Relaxed structures: Cmcm Hf3AlN(021) on C2/m Lu2Si2O7(110)

3 cells of Hf3AlN(021) on 4 of Lu2Si2O7(110), with [100] along [001]; the film is strained by +4.1% and −5.0% in the plane and +0.9% along its normal. The learned potential PET-MAD placed the film on the substrate, for up to three pairs of terminations. DFT then relaxed up to 6 Å on each side of the interface, with the rest of the substrate held and the rest of the film rigid, and the same atoms of each slab alone.

The strained slab of Cmcm Hf3AlN(021) alone (18 Al, 54 Hf and 18 N atoms), relaxed in r2SCAN+rVV10:
90
Lattice="9.3987 0 0 -1.4087 10.9192 0 0 0 26.88" pbc="T T F"
N 1.117 6.612 6.908
N 4.25 6.612 6.908
N 7.383 6.612 6.908
Hf -0.45 5.503 7.492
Hf 2.683 5.503 7.492
Hf 5.816 5.503 7.492
Hf 1.027 0.018 7.608
Hf 4.16 0.018 7.608
Hf 7.293 0.018 7.608
Al 1.096 2.971 7.753
Al 4.229 2.971 7.753
Al 7.361 2.971 7.753
Hf 1.155 8.282 8.047
Hf 4.288 8.282 8.047
Hf 7.421 8.282 8.047
N 1.185 10.485 8.99
N 4.318 10.485 8.99
N 7.451 10.485 8.99
Hf 2.63 1.704 9.83
Hf 5.763 1.704 9.83
Hf 8.896 1.704 9.83
Al -0.434 6.939 10.101
Al 2.699 6.939 10.101
Al 5.832 6.939 10.101
Hf 1.095 4.473 10.287
Hf 4.228 4.473 10.287
Hf 7.361 4.473 10.287
Hf -0.381 9.922 10.393
Hf 2.752 9.922 10.393
Hf 5.885 9.922 10.393
N 2.652 3.39 11.37
N 5.785 3.39 11.37
N 8.918 3.39 11.37
Hf 1.147 7.819 12.349
Hf 4.28 7.819 12.349
Hf 7.413 7.819 12.349
Hf 1.075 2.293 12.44
Hf 4.208 2.293 12.44
Hf 7.341 2.293 12.44
Al 1.196 10.765 12.607
Al 4.329 10.765 12.607
Al 7.462 10.765 12.607
Hf -0.456 5.114 12.918
Hf 2.677 5.114 12.918
Hf 5.81 5.114 12.918
N -0.423 7.251 13.771
N 2.71 7.251 13.771
N 5.843 7.251 13.771
Hf -0.39 9.385 14.623
Hf 2.743 9.385 14.623
Hf 5.876 9.385 14.623
Al 1.088 3.728 14.931
Al 4.221 3.728 14.931
Al 7.354 3.728 14.931
Hf 2.619 1.275 15.102
Hf 5.752 1.275 15.102
Hf 8.885 1.275 15.102
Hf 1.141 6.663 15.179
Hf 4.274 6.663 15.179
Hf 7.407 6.663 15.179
N 1.042 0.204 16.177
N 4.175 0.204 16.177
N 7.308 0.204 16.177
Hf -0.46 4.657 17.142
Hf 2.673 4.657 17.142
Hf 5.806 4.657 17.142
Al -0.417 7.65 17.335
Al 2.716 7.65 17.335
Al 5.849 7.65 17.335
Hf 1.188 10.057 17.31
Hf 4.321 10.057 17.31
Hf 7.454 10.057 17.31
Hf 1.067 1.943 17.7
Hf 4.199 1.943 17.7
Hf 7.332 1.943 17.7
N 1.107 4.065 18.531
N 4.239 4.065 18.531
N 7.372 4.065 18.531
Hf 1.135 6.266 19.366
Hf 4.267 6.266 19.366
Hf 7.4 6.266 19.366
Al 2.609 0.67 19.826
Al 5.742 0.67 19.826
Al 8.875 0.67 19.826
Hf -0.382 9.081 19.841
Hf 2.751 9.081 19.841
Hf 5.884 9.081 19.841
Hf -0.459 3.646 19.983
Hf 2.674 3.646 19.983
Hf 5.807 3.646 19.983

The interface (18 Al, 54 Hf, 32 Lu, 18 N, 112 O and 32 Si atoms), relaxed in r2SCAN+rVV10:
266
Lattice="9.3987 0 0 -1.4087 10.9192 0 0 0 50.4" pbc="T T F"
O 4.308 2.679 7.651
O 9.007 2.679 7.651
O 3.603 8.139 7.651
O 8.303 8.139 7.651
O 2.757 0.365 7.906
O 7.456 0.365 7.906
O 2.053 5.825 7.906
O 6.752 5.825 7.906
Lu 1.102 3.997 8.308
Lu 5.802 3.997 8.308
Lu 0.398 9.456 8.308
Lu 5.097 9.456 8.308
Si 3.464 1.651 8.565
Si 8.164 1.651 8.565
Si 2.76 7.111 8.565
Si 7.459 7.111 8.565
O 2.347 2.632 9.326
O 7.046 2.632 9.326
O 1.642 8.091 9.326
O 6.342 8.091 9.326
O 4.422 1.124 9.816
O 9.121 1.124 9.816
O 3.717 6.584 9.816
O 8.417 6.584 9.816
O 0.413 4.348 10.258
O 5.112 4.348 10.258
O -0.292 9.807 10.258
O 4.408 9.807 10.258
Si 0.24 0.084 10.95
Si 4.94 0.084 10.95
Si -0.464 5.544 10.95
Si 4.235 5.544 10.95
Lu 1.858 2.991 11.417
Lu 6.557 2.991 11.417
Lu 1.154 8.451 11.417
Lu 5.853 8.451 11.417
O 2.993 4.867 11.743
O 7.692 4.867 11.743
O 2.288 10.327 11.743
O 6.988 10.327 11.743
O 1.148 0.999 11.946
O 5.847 0.999 11.946
O 0.444 6.459 11.946
O 5.143 6.459 11.946
O 3.281 2.264 13.027
O 7.98 2.264 13.027
O 0.716 3.923 13.046
O 5.416 3.923 13.046
O 2.577 7.723 13.027
O 7.276 7.723 13.027
O 0.012 9.383 13.046
O 4.712 9.383 13.046
Lu 2.586 0.255 13.463
Lu 7.286 0.255 13.463
Lu 1.882 5.715 13.463
Lu 6.581 5.715 13.463
Si 4.208 3.274 13.912
Si 8.908 3.274 13.912
Si 3.504 8.733 13.912
Si 8.203 8.733 13.912
O 3.281 4.406 14.634
O 7.98 4.406 14.634
O 2.577 9.866 14.634
O 7.276 9.866 14.634
O 0.237 2.402 15.074
O 4.936 2.402 15.074
O -0.468 7.862 15.074
O 4.232 7.862 15.074
O 1.892 0.399 15.514
O 6.591 0.399 15.514
O 1.187 5.858 15.514
O 5.887 5.858 15.514
Si 0.964 1.531 16.236
Si 5.664 1.531 16.236
Si 0.26 6.991 16.236
Si 4.959 6.991 16.236
Lu 2.586 4.549 16.684
Lu 7.286 4.549 16.684
Lu 1.882 10.009 16.684
Lu 6.581 10.009 16.684
O 4.456 0.881 17.102
O 9.156 0.881 17.102
O 1.892 2.541 17.121
O 6.591 2.541 17.121
O 3.752 6.341 17.102
O 8.451 6.341 17.102
O 1.187 8.001 17.121
O 5.887 8.001 17.121
O 3.985 3.792 18.268
O 8.685 3.792 18.268
O 1.421 5.452 18.287
O 6.12 5.452 18.287
O 3.281 9.252 18.268
O 7.98 9.252 18.268
O 0.716 10.912 18.287
O 5.416 10.912 18.287
Lu 3.291 1.784 18.705
Lu 7.99 1.784 18.705
Lu 2.586 7.243 18.705
Lu 7.286 7.243 18.705
Si 0.213 4.802 19.153
Si 4.913 4.802 19.153
Si -0.491 10.262 19.153
Si 4.208 10.262 19.153
O -0.01 0.475 19.875
O 4.69 0.475 19.875
O -0.714 5.935 19.875
O 3.985 5.935 19.875
O 0.941 3.931 20.315
O 5.64 3.931 20.315
O 0.237 9.391 20.315
O 4.936 9.391 20.315
O 2.596 1.927 20.755
O 7.295 1.927 20.755
O 1.892 7.387 20.755
O 6.591 7.387 20.755
Si 1.669 3.06 21.477
Si 6.368 3.06 21.477
Si 0.964 8.519 21.477
Si 5.664 8.519 21.477
Lu 3.995 0.618 21.925
Lu 8.694 0.618 21.925
Lu 3.291 6.078 21.925
Lu 7.99 6.078 21.925
O 0.461 2.41 22.343
O 5.16 2.41 22.343
O -0.243 7.87 22.343
O 4.456 7.87 22.343
O 2.596 4.07 22.362
O 7.295 4.07 22.362
O 1.892 9.529 22.362
O 6.591 9.529 22.362
O -0.024 5.342 23.363
O -0.697 10.768 23.35
O 4.749 5.31 23.517
O 7.579 1.5 23.606
O 2.178 6.913 23.62
O 6.875 6.977 23.562
O 3.995 10.843 23.606
O 2.88 1.431 23.658
Lu 8.743 3.335 23.94
Lu 3.308 8.801 23.9
Lu 8.011 8.794 23.936
Lu 4.008 3.318 23.975
Si 1.588 0.76 24.377
Si 0.889 6.252 24.356
Si 5.667 6.317 24.413
Si 6.327 0.952 24.495
O 4.728 7.488 25.05
O 0.686 1.904 25.1
O 5.511 2.216 25.133
O 0.041 7.443 25.087
O 1.356 5.044 25.362
O 0.581 10.505 25.47
O 6.354 5.52 25.668
O 6.972 0.15 25.776
O 2.752 9.099 25.943
O 8.093 3.597 26.028
O 7.227 9.038 26.022
O 3.513 3.763 26.052
Si 1.765 10.233 26.593
Si 2.232 4.569 26.661
Si 7.363 4.855 26.771
O 3.896 0.669 26.942
Si 6.279 10.098 26.875
Lu 3.954 7.671 26.995
Lu -0.125 2.127 27.087
Lu -0.559 8.048 27.065
Lu 4.802 2.486 27.244
O 8.436 5.933 27.373
O 2.7 5.96 27.379
O 1.318 3.579 27.552
O 8.723 0.098 27.745
O 5.135 9.347 27.771
O 0.974 9.418 27.779
O 6.402 4.332 27.991
Hf 5.799 5.901 29.541
Hf -0.405 6.007 29.489
Hf 2.779 6.057 29.535
Al 8.916 0.735 29.667
Al 2.63 0.934 29.826
Al 5.774 0.882 29.824
Hf 1.147 3.347 29.814
Hf 1.182 8.744 29.807
Hf 4.525 8.723 29.862
Hf 7.399 3.198 29.986
Hf 7.496 8.563 30.185
Hf 4.216 3.164 30.277
N -0.407 4.29 31.063
N 2.673 4.344 31.107
N 5.851 4.32 31.08
Hf 2.802 10.804 31.949
Hf 5.949 10.805 31.93
Hf -0.323 10.772 31.95
Hf 7.436 5.402 32.129
Al 2.755 7.851 32.135
Hf 1.146 5.367 32.153
Hf 4.282 5.414 32.187
Al -0.275 7.811 32.229
Al 5.846 7.805 32.24
Hf 2.651 2.582 32.646
Hf 5.844 2.587 32.64
Hf 8.962 2.575 32.592
N 2.654 0.391 33.407
N 5.788 0.391 33.399
N 8.923 0.401 33.395
Hf 4.336 9.143 34.228
Hf 7.482 9.127 34.202
Hf 1.223 9.158 34.25
Al 1.12 3.913 34.612
Al 4.27 3.919 34.628
Al 7.428 3.917 34.61
Hf -0.389 6.352 34.747
Hf 2.743 6.352 34.747
Hf 5.876 6.352 34.747
Hf 1.09 0.947 34.832
Hf 4.223 0.947 34.832
Hf 7.356 0.947 34.832
N 1.189 7.429 35.824
N 4.322 7.429 35.824
N 7.455 7.429 35.824
Hf 2.695 2.987 36.802
Hf 5.828 2.987 36.802
Hf 8.961 2.987 36.802
Hf -0.366 8.514 36.892
Hf 2.767 8.514 36.892
Hf 5.9 8.514 36.892
Al 2.646 0.041 37.059
Al 5.779 0.041 37.059
Al 8.912 0.041 37.059
Hf 1.165 5.692 37.37
Hf 4.298 5.692 37.37
Hf 7.431 5.692 37.37
N 1.128 3.56 38.228
N 4.261 3.56 38.228
N 7.394 3.56 38.228
Hf 1.096 1.424 39.067
Hf 4.229 1.424 39.067
Hf 7.362 1.424 39.067
Al -0.374 7.058 39.4
Al 2.759 7.058 39.4
Al 5.891 7.058 39.4
Hf 1.219 9.521 39.542
Hf 4.352 9.521 39.542
Hf 7.485 9.521 39.542
Hf -0.438 4.099 39.657
Hf 2.695 4.099 39.657
Hf 5.828 4.099 39.657
N -0.339 10.64 40.543
N 2.794 10.64 40.543
N 5.927 10.64 40.543
Hf 2.644 0.742 41.698
Hf 5.777 0.742 41.698
Hf 8.91 0.742 41.698
Hf 1.198 6.148 41.764
Hf 4.331 6.148 41.764
Hf 7.464 6.148 41.764
Al 1.099 3.161 41.931
Al 4.232 3.161 41.931
Al 7.364 3.161 41.931
Hf -0.35 8.982 42.179
Hf 2.783 8.982 42.179
Hf 5.916 8.982 42.179
N -0.364 7.018 42.691
N 2.769 7.018 42.691
N 5.902 7.018 42.691

The strained slab of Cmcm Hf3AlN(021) alone (18 Al, 54 Hf and 18 N atoms), relaxed in r2SCAN+rVV10:
90
Lattice="9.3987 0 0 -1.4087 10.9192 0 0 0 26.88" pbc="T T F"
Hf -0.435 6.189 6.888
Hf 2.697 6.189 6.888
Hf 5.83 6.189 6.888
Al 2.657 0.987 7.122
Al 5.79 0.987 7.122
Al 8.923 0.987 7.122
Hf 1.117 3.419 7.265
Hf 4.25 3.419 7.265
Hf 7.382 3.419 7.265
Hf 1.156 8.808 7.365
Hf 4.289 8.808 7.365
Hf 7.422 8.808 7.365
N -0.446 4.42 8.36
N 2.687 4.42 8.36
N 5.82 4.42 8.36
Hf -0.355 10.817 9.278
Hf 2.778 10.817 9.278
Hf 5.911 10.817 9.278
Hf 1.128 5.47 9.464
Hf 4.26 5.47 9.464
Hf 7.394 5.47 9.464
Al -0.414 7.88 9.527
Al 2.719 7.88 9.527
Al 5.852 7.881 9.527
Hf 2.66 2.649 9.869
Hf 5.793 2.649 9.869
Hf 8.926 2.649 9.869
N 2.622 0.467 10.723
N 5.755 0.467 10.723
N 8.888 0.467 10.723
Hf 1.175 9.204 11.539
Hf 4.308 9.204 11.539
Hf 7.441 9.204 11.539
Al 1.108 3.968 11.902
Al 4.241 3.968 11.902
Al 7.374 3.968 11.902
Hf 1.056 1.019 12.14
Hf 4.189 1.019 12.14
Hf 7.321 1.019 12.14
Hf -0.424 6.424 12.055
Hf 2.709 6.424 12.055
Hf 5.842 6.424 12.055
N 1.154 7.501 13.132
N 4.287 7.501 13.132
N 7.42 7.501 13.132
Hf 2.661 3.059 14.109
Hf 5.793 3.059 14.109
Hf 8.926 3.059 14.109
Hf -0.401 8.586 14.199
Hf 2.732 8.586 14.199
Hf 5.865 8.586 14.199
Al 2.612 0.113 14.367
Al 5.745 0.113 14.367
Al 8.877 0.113 14.367
Hf 1.131 5.764 14.678
Hf 4.264 5.764 14.678
Hf 7.396 5.764 14.678
N 1.093 3.632 15.536
N 4.226 3.632 15.536
N 7.359 3.632 15.536
Hf 1.062 1.496 16.375
Hf 4.195 1.496 16.375
Hf 7.328 1.496 16.375
Al -0.409 7.13 16.708
Al 2.724 7.13 16.708
Al 5.857 7.13 16.708
Hf 1.184 9.593 16.85
Hf 4.317 9.593 16.85
Hf 7.45 9.593 16.85
Hf -0.473 4.171 16.965
Hf 2.66 4.171 16.965
Hf 5.793 4.171 16.965
N -0.373 10.712 17.85
N 2.76 10.712 17.85
N 5.893 10.712 17.85
Hf 2.61 0.815 19.006
Hf 5.743 0.815 19.006
Hf 8.876 0.815 19.006
Hf 1.163 6.22 19.072
Hf 4.296 6.22 19.072
Hf 7.429 6.22 19.072
Al 1.064 3.233 19.239
Al 4.197 3.233 19.239
Al 7.33 3.233 19.239
Hf -0.384 9.054 19.487
Hf 2.749 9.054 19.487
Hf 5.882 9.054 19.487
N -0.399 7.09 19.998
N 2.734 7.09 19.998
N 5.867 7.09 19.998

The interface (18 Al, 54 Hf, 32 Lu, 18 N, 112 O and 32 Si atoms), relaxed in r2SCAN+rVV10:
266
Lattice="9.3987 0 0 -1.4087 10.9192 0 0 0 48" pbc="T T F"
O 4.308 2.679 6.695
O 9.007 2.679 6.695
O 3.603 8.139 6.695
O 8.303 8.139 6.695
O 2.757 0.365 6.95
O 7.456 0.365 6.95
O 2.053 5.825 6.95
O 6.752 5.825 6.95
Lu 1.102 3.997 7.351
Lu 5.802 3.997 7.351
Lu 0.398 9.456 7.351
Lu 5.097 9.456 7.351
Si 3.464 1.651 7.609
Si 8.164 1.651 7.609
Si 2.76 7.111 7.609
Si 7.459 7.111 7.609
O 2.347 2.632 8.37
O 7.046 2.632 8.37
O 1.642 8.091 8.37
O 6.342 8.091 8.37
O 4.422 1.124 8.86
O 9.121 1.124 8.86
O 3.717 6.584 8.86
O 8.417 6.584 8.86
O 0.413 4.348 9.301
O 5.112 4.348 9.301
O -0.292 9.807 9.301
O 4.408 9.807 9.301
Si 0.24 0.084 9.993
Si 4.94 0.084 9.993
Si -0.464 5.544 9.993
Si 4.235 5.544 9.993
Lu 1.858 2.991 10.46
Lu 6.557 2.991 10.46
Lu 1.154 8.451 10.46
Lu 5.853 8.451 10.46
O 2.993 4.867 10.786
O 7.692 4.867 10.786
O 2.288 10.327 10.786
O 6.988 10.327 10.786
O 1.148 0.999 10.989
O 5.847 0.999 10.989
O 0.444 6.459 10.989
O 5.143 6.459 10.989
O 3.281 2.264 12.07
O 7.98 2.264 12.07
O 0.716 3.923 12.089
O 5.416 3.923 12.089
O 2.577 7.723 12.07
O 7.276 7.723 12.07
O 0.012 9.383 12.089
O 4.712 9.383 12.089
Lu 2.586 0.255 12.507
Lu 7.286 0.255 12.507
Lu 1.882 5.715 12.507
Lu 6.581 5.715 12.507
Si 4.208 3.274 12.956
Si 8.908 3.274 12.956
Si 3.504 8.733 12.956
Si 8.203 8.733 12.956
O 3.281 4.406 13.677
O 7.98 4.406 13.677
O 2.577 9.866 13.677
O 7.276 9.866 13.677
O 0.237 2.402 14.117
O 4.936 2.402 14.117
O -0.468 7.862 14.117
O 4.232 7.862 14.117
O 1.892 0.399 14.557
O 6.591 0.399 14.557
O 1.187 5.858 14.557
O 5.887 5.858 14.557
Si 0.964 1.531 15.279
Si 5.664 1.531 15.279
Si 0.26 6.991 15.279
Si 4.959 6.991 15.279
Lu 2.586 4.549 15.728
Lu 7.286 4.549 15.728
Lu 1.882 10.009 15.728
Lu 6.581 10.009 15.728
O 4.456 0.881 16.145
O 9.156 0.881 16.145
O 3.752 6.341 16.145
O 8.451 6.341 16.145
O 1.892 2.541 16.164
O 6.591 2.541 16.164
O 1.187 8.001 16.164
O 5.887 8.001 16.164
O 3.985 3.792 17.312
O 8.685 3.792 17.312
O 1.421 5.452 17.331
O 6.12 5.452 17.331
O 3.281 9.252 17.312
O 7.98 9.252 17.312
O 0.716 10.912 17.331
O 5.416 10.912 17.331
Lu 3.291 1.784 17.748
Lu 7.99 1.784 17.748
Lu 2.586 7.243 17.748
Lu 7.286 7.243 17.748
Si 0.213 4.802 18.197
Si 4.913 4.802 18.197
Si -0.491 10.262 18.197
Si 4.208 10.262 18.197
O -0.01 0.475 18.919
O 4.69 0.475 18.919
O -0.714 5.935 18.919
O 3.985 5.935 18.919
O 0.941 3.931 19.359
O 5.64 3.931 19.359
O 0.237 9.391 19.359
O 4.936 9.391 19.359
O 2.596 1.927 19.799
O 7.295 1.927 19.799
O 1.892 7.387 19.799
O 6.591 7.387 19.799
Si 1.669 3.06 20.52
Si 6.368 3.06 20.52
Si 0.964 8.519 20.52
Si 5.664 8.519 20.52
Lu 3.995 0.618 20.969
Lu 8.694 0.618 20.969
Lu 3.291 6.078 20.969
Lu 7.99 6.078 20.969
O 0.461 2.41 21.386
O 5.16 2.41 21.386
O 2.596 4.07 21.405
O 7.295 4.07 21.405
O -0.243 7.87 21.386
O 4.456 7.87 21.386
O 1.892 9.529 21.405
O 6.591 9.529 21.405
O -0.019 5.326 22.413
O -0.71 10.79 22.401
O 4.717 5.31 22.502
O 6.811 7.074 22.494
O 7.545 1.559 22.567
O 2.878 1.431 22.686
O 2.174 6.875 22.695
O 4.048 10.794 22.781
Lu 8.02 8.808 22.949
Lu 4.001 3.311 22.998
Lu 8.732 3.332 22.988
Lu 3.311 8.748 23.018
Si 1.599 0.757 23.429
Si 0.879 6.228 23.422
Si 5.661 6.329 23.359
Si 6.377 0.994 23.547
O 0.004 7.407 24.135
O 0.699 1.888 24.188
O 5.486 2.203 24.189
O 4.73 7.381 24.179
O 6.6 5.403 24.31
O 1.279 5.044 24.496
O 0.616 10.476 24.472
O 7.297 0.44 24.816
O 2.641 8.91 25.046
O 7.225 9.037 25.017
O 8.02 3.428 25.103
O 3.314 3.492 25.066
Si 7.208 4.732 25.64
Si 2.155 4.42 25.724
Si 1.709 10.109 25.663
Si 6.286 10.131 25.83
O 3.906 0.507 26.055
Lu -0.204 2.008 26.149
Lu -0.668 7.937 26.078
Lu 4.023 7.694 26.233
Lu 4.731 2.381 26.26
O 8.211 5.764 26.409
O 5.893 4.392 26.536
O 2.856 5.673 26.491
O 4.98 9.531 26.478
O 1.193 3.552 26.725
O 0.794 9.396 26.819
O 7.33 10.873 26.864
N 5.672 7.4 28.061
N 2.739 7.761 28.102
N -0.582 7.599 28.197
Hf 5.725 5.347 28.409
Hf -0.585 5.536 28.494
Hf 2.614 5.697 28.579
Al 8.821 0.381 28.725
Al 5.618 0.493 28.903
Hf 1.059 8.606 28.915
Al 2.563 0.657 28.961
Hf 1.015 2.976 29.087
Hf 7.229 8.138 29.276
Hf 4.236 8.31 29.332
Hf 7.288 2.786 29.35
Hf 4.15 2.865 29.458
N 8.856 4.036 30.243
N 2.574 4.088 30.247
N 5.735 4.077 30.29
Hf -0.47 10.647 31.145
Hf 5.81 10.67 31.123
Hf 7.296 5.249 31.225
Hf 2.675 10.627 31.166
Hf 1.011 5.157 31.268
Hf 4.169 5.28 31.256
Al -0.457 7.677 31.494
Al 2.534 7.657 31.48
Al 5.767 7.677 31.613
Hf 2.526 2.395 31.846
Hf 5.701 2.402 31.89
Hf 8.84 2.402 31.853
N 2.512 0.217 32.611
N 5.655 0.235 32.609
N 8.778 0.228 32.606
Hf 1.072 9.01 33.487
Hf 4.205 9.01 33.487
Hf 7.338 9.01 33.487
Al 1.003 3.748 33.794
Al 4.136 3.748 33.794
Al 7.269 3.748 33.794
Hf -0.528 6.201 33.966
Hf 2.605 6.201 33.966
Hf 5.738 6.201 33.966
Hf 0.952 0.796 34.051
Hf 4.085 0.796 34.051
Hf 7.218 0.796 34.051
N 1.05 7.279 35.043
N 4.183 7.279 35.043
N 7.316 7.279 35.043
Hf 2.557 2.837 36.021
Hf 5.689 2.837 36.021
Hf 8.822 2.837 36.021
Hf -0.505 8.363 36.111
Hf 2.628 8.363 36.111
Hf 5.761 8.363 36.111
Al 1.099 10.81 36.278
Al 4.232 10.81 36.278
Al 7.365 10.81 36.278
Hf 1.028 5.547 36.612
Hf 4.16 5.547 36.612
Hf 7.293 5.547 36.612
N 0.99 3.386 37.454
N 4.123 3.386 37.454
N 7.256 3.386 37.454
Hf 0.956 1.247 38.322
Hf 4.089 1.247 38.322
Hf 7.221 1.247 38.322
Al -0.514 6.928 38.61
Al 2.619 6.928 38.61
Al 5.751 6.928 38.61
Hf 1.077 9.359 38.703
Hf 4.21 9.359 38.703
Hf 7.343 9.359 38.703
Hf 2.556 3.952 38.899
Hf 5.689 3.952 38.899
Hf 8.822 3.952 38.899
N -0.48 10.399 39.777
N 2.653 10.399 39.777
N 5.786 10.399 39.777
Hf 1.047 5.989 40.792
Hf 4.179 5.989 40.792
Hf 7.312 5.989 40.792
Hf 2.505 0.476 40.959
Hf 5.638 0.476 40.959
Hf 8.77 0.476 40.959
Al 0.96 2.936 41.148
Al 4.093 2.936 41.148
Al 7.226 2.936 41.148
Hf -0.491 8.685 41.283
Hf 2.642 8.685 41.283
Hf 5.774 8.685 41.283

The strained slab of Cmcm Hf3AlN(021) alone (18 Al, 54 Hf and 18 N atoms), relaxed in r2SCAN+rVV10:
90
Lattice="9.3987 0 0 -1.4087 10.9192 0 0 0 26.88" pbc="T T F"
N -0.565 7.764 6.881
N 2.568 7.764 6.881
N 5.701 7.764 6.881
Hf -0.586 5.816 7.411
Hf 2.547 5.816 7.411
Hf 5.68 5.816 7.411
Al 2.505 0.745 7.69
Al 5.638 0.745 7.69
Al 8.77 0.745 7.69
Hf 0.959 3.129 7.929
Hf 4.092 3.129 7.929
Hf 7.225 3.129 7.929
Hf 1.004 8.583 7.851
Hf 4.136 8.583 7.851
Hf 7.269 8.583 7.851
N 2.533 4.179 9.008
N 5.666 4.179 9.008
N 8.799 4.179 9.008
Hf -0.5 10.727 9.904
Hf 2.633 10.727 9.904
Hf 5.766 10.727 9.904
Hf 0.978 5.327 10.036
Hf 4.111 5.327 10.036
Hf 7.244 5.327 10.036
Al -0.561 7.761 10.199
Al 2.572 7.761 10.199
Al 5.705 7.761 10.199
Hf 2.51 2.49 10.532
Hf 5.643 2.49 10.532
Hf 8.776 2.49 10.532
N 2.474 0.313 11.344
N 5.607 0.313 11.344
N 8.74 0.313 11.344
Hf 1.028 9.095 12.209
Hf 4.161 9.095 12.209
Hf 7.294 9.095 12.209
Al 0.959 3.833 12.516
Al 4.092 3.833 12.516
Al 7.225 3.833 12.516
Hf -0.572 6.286 12.688
Hf 2.561 6.286 12.688
Hf 5.694 6.286 12.688
Hf 0.908 0.881 12.773
Hf 4.041 0.881 12.773
Hf 7.174 0.881 12.773
N 1.006 7.364 13.765
N 4.139 7.364 13.765
N 7.272 7.364 13.765
Hf 2.513 2.922 14.742
Hf 5.646 2.922 14.742
Hf 8.779 2.922 14.742
Hf -0.548 8.448 14.832
Hf 2.584 8.448 14.832
Hf 5.717 8.448 14.832
Al 1.055 10.895 15
Al 4.188 10.895 15
Al 7.321 10.895 15
Hf 0.984 5.632 15.333
Hf 4.117 5.632 15.333
Hf 7.25 5.632 15.333
N 0.946 3.471 16.175
N 4.079 3.471 16.175
N 7.212 3.471 16.175
Hf 0.912 1.332 17.044
Hf 4.045 1.332 17.044
Hf 7.178 1.332 17.044
Al -0.558 7.013 17.331
Al 2.575 7.013 17.331
Al 5.708 7.013 17.331
Hf 1.033 9.444 17.424
Hf 4.166 9.444 17.424
Hf 7.299 9.444 17.424
Hf 2.513 4.037 17.62
Hf 5.645 4.037 17.62
Hf 8.778 4.037 17.62
N -0.524 10.484 18.498
N 2.609 10.484 18.498
N 5.742 10.484 18.498
Hf 1.003 6.075 19.514
Hf 4.136 6.075 19.514
Hf 7.269 6.075 19.514
Hf 2.461 0.562 19.68
Hf 5.594 0.562 19.68
Hf 8.727 0.562 19.68
Al 0.916 3.021 19.87
Al 4.049 3.021 19.87
Al 7.182 3.021 19.87
Hf -0.535 8.77 20.005
Hf 2.598 8.77 20.005
Hf 5.731 8.77 20.005
